Relaxed structures: Fe3GeTe2

In Fe3GeTe2, every Ge atom was replaced by Si, Sn or Pb. Each began in the structure of Fe3GeTe2, and the atoms and the lattice relaxed within its symmetry.

Fe3GeTe2 (P63/mmc), spin-polarized, relaxed in rVV10:
{"group": "P6_3/mmc", "cell": {"a": 4.069, "c": 16.635}, "sites": [["Fe", "2c", "1/3", "2/3", 0.25], ["Fe", "4e", 0, 0, 0.1754], ["Ge", "2d", "1/3", "2/3", 0.75], ["Te", "4f", "1/3", "2/3", 0.0923]]}

Fe3GeTe2 (P63/mmc), spin-polarized, relaxed in r2SCAN+rVV10:
{"group": "P6_3/mmc", "cell": {"a": 4.033, "c": 16.575}, "sites": [["Fe", "2c", "1/3", "2/3", 0.25], ["Fe", "4e", 0, 0, 0.1768], ["Ge", "2d", "1/3", "2/3", 0.75], ["Te", "4f", "1/3", "2/3", 0.0926]]}

Fe3SiTe2 (P63/mmc), spin-polarized, relaxed in r2SCAN+rVV10:
{"group": "P6_3/mmc", "cell": {"a": 3.956, "c": 16.68}, "sites": [["Fe", "2c", "1/3", "2/3", 0.25], ["Fe", "4e", 0, 0, 0.178], ["Si", "2d", "1/3", "2/3", 0.75], ["Te", "4f", "1/3", "2/3", 0.0931]]}

Fe3SnTe2 (P63/mmc), spin-polarized, relaxed in r2SCAN+rVV10:
{"group": "P6_3/mmc", "cell": {"a": 4.26, "c": 16.264}, "sites": [["Fe", "2c", "1/3", "2/3", 0.25], ["Fe", "4e", 0, 0, 0.1746], ["Sn", "2d", "1/3", "2/3", 0.75], ["Te", "4f", "1/3", "2/3", 0.0915]]}

Fe3PbTe2 (P63/mmc), spin-polarized, relaxed in r2SCAN+rVV10:
{"group": "P6_3/mmc", "cell": {"a": 4.386, "c": 16.253}, "sites": [["Fe", "2c", "1/3", "2/3", 0.25], ["Fe", "4e", 0, 0, 0.1744], ["Pb", "2d", "1/3", "2/3", 0.75], ["Te", "4f", "1/3", "2/3", 0.0918]]}

Fe3PbTe2 (P63/mmc), held on the lattice of Fe3GeTe2, spin-polarized, relaxed in rVV10:
{"group": "P6_3/mmc", "cell": {"a": 4.069, "c": 16.635}, "sites": [["Fe", "2c", "1/3", "2/3", 0.25], ["Fe", "4e", 0, 0, 0.1685], ["Pb", "2d", "1/3", "2/3", 0.75], ["Te", "4f", "1/3", "2/3", 0.0888]]}

Fe3PbTe2 (P63/mmc), held on the lattice of Fe3GeTe2, spin-polarized, relaxed in r2SCAN+rVV10:
{"group": "P6_3/mmc", "cell": {"a": 4.033, "c": 16.574}, "sites": [["Fe", "2c", "1/3", "2/3", 0.25], ["Fe", "4e", 0, 0, 0.1715], ["Pb", "2d", "1/3", "2/3", 0.75], ["Te", "4f", "1/3", "2/3", 0.0899]]}
